Relaxed crystal structures

InGa3N4 (Cm), relaxed in r2SCAN:
{"group": "Cm", "cell": {"a": 12.063, "b": 3.266, "c": 5.681, "beta": 117.8}, "sites": [["In", "2a", 0, 0, 0], ["Ga", "2a", 0.2459, 0, 0.5812], ["Ga", "2a", 0.4981, 0, 0.5038], ["Ga", "2a", 0.7542, 0, 0.0913], ["N", "2a", 0.1994, 0, 0.1997], ["N", "2a", 0.4265, 0, 0.7427], ["N", "2a", 0.6864, 0, 0.6925], ["N", "2a", 0.9374, 0, 0.2919]]}

InAl3N4 (P-43m), relaxed in r2SCAN:
{"group": "P-43m", "cell": {"a": 4.524}, "sites": [["In", "1a", 0, 0, 0], ["Al", "3c", 0, 0.5, 0.5], ["N", "4e", 0.2694, 0.2694, 0.2694]]}

InAl4N5 (I-4m2), relaxed in r2SCAN:
{"group": "I-4m2", "cell": {"a": 3.172, "c": 22.533}, "sites": [["In", "2a", 0, 0, 0], ["Al", "4e", 0, 0, 0.3912], ["Al", "4e", 0, 0, 0.203], ["N", "4f", 0, 0.5, 0.0628], ["N", "4f", 0, 0.5, 0.8441], ["N", "2c", 0, 0.5, 0.25]]}

LiInSi2N4 (I-4), relaxed in r2SCAN:
{"group": "I-4", "cell": {"a": 4.618, "c": 8.09}, "sites": [["In", "2a", 0, 0, 0], ["Li", "2c", 0, 0.5, 0.25], ["Si", "2b", 0, 0, 0.5], ["Si", "2d", 0, 0.5, 0.75], ["N", "8g", 0.3209, 0.2538, 0.128]]}

LiInSi2N4 (I-42m), relaxed in r2SCAN:
{"group": "I-42m", "cell": {"a": 4.22, "c": 9.582}, "sites": [["In", "2a", 0, 0, 0], ["Li", "2b", 0, 0, 0.5], ["Si", "4d", 0, 0.5, 0.25], ["N", "8i", 0.2581, 0.2581, 0.1507]]}

InAlN2 (I-42d), relaxed in r2SCAN:
{"group": "I-42d", "cell": {"a": 4.707, "c": 9.184}, "sites": [["In", "4a", 0, 0, 0], ["Al", "4b", 0, 0, 0.5], ["N", "8d", 0.2985, 0.25, 0.125]]}

InAlN2 (P-4m2), relaxed in r2SCAN:
{"group": "P-4m2", "cell": {"a": 3.292, "c": 4.719}, "sites": [["In", "1a", 0, 0, 0], ["Al", "1c", 0.5, 0.5, 0.5], ["N", "2g", 0, 0.5, 0.2907]]}

InGaAl2N4 (P-4m2), relaxed in r2SCAN:
{"group": "P-4m2", "cell": {"a": 3.214, "c": 9.148}, "sites": [["In", "1a", 0, 0, 0], ["Ga", "1d", 0, 0, 0.5], ["Al", "2f", 0.5, 0.5, 0.2643], ["N", "2g", 0, 0.5, 0.1531], ["N", "2g", 0, 0.5, 0.6231]]}
